Relaxed structures: P4/mmm MnIr(110) on F-43m BN(110)

2 cells of MnIr(110) on 3 of BN(110), with [001] along [001]; the film is strained by +0.3% and −0.8% in the plane and +0.2% along its normal. The learned potential PET-MAD placed the film on the substrate, for up to three pairs of terminations. DFT then relaxed up to 6 Å on each side of the interface, with the rest of the substrate held and the rest of the film rigid, and the same atoms of each slab alone.

The strained slab of P4/mmm MnIr(110) alone (12 Ir and 12 Mn atoms), relaxed in r2SCAN+rVV10:
24
Lattice="0 3.6106 0 -7.6592 0 0 0 0 23.04" pbc="T T F"
Mn -5.107 2.796 6.631
Mn -1.277 2.796 6.631
Ir -7.021 0.991 6.758
Ir -3.192 0.991 6.758
Ir -5.107 0.991 8.616
Ir -1.277 0.991 8.616
Mn -7.022 2.796 8.635
Mn -3.192 2.796 8.635
Ir -7.022 0.991 10.566
Ir -3.192 0.991 10.566
Mn -5.107 2.796 10.552
Mn -1.277 2.796 10.552
Ir -5.107 0.991 12.487
Ir -1.277 0.991 12.487
Mn -7.021 2.797 12.487
Mn -3.192 2.797 12.487
Ir -7.021 0.991 14.42
Ir -3.192 0.991 14.42
Mn -5.107 2.797 14.42
Mn -1.277 2.797 14.42
Ir -5.107 0.991 16.354
Ir -1.277 0.991 16.354
Mn -7.021 2.797 16.354
Mn -3.192 2.797 16.354
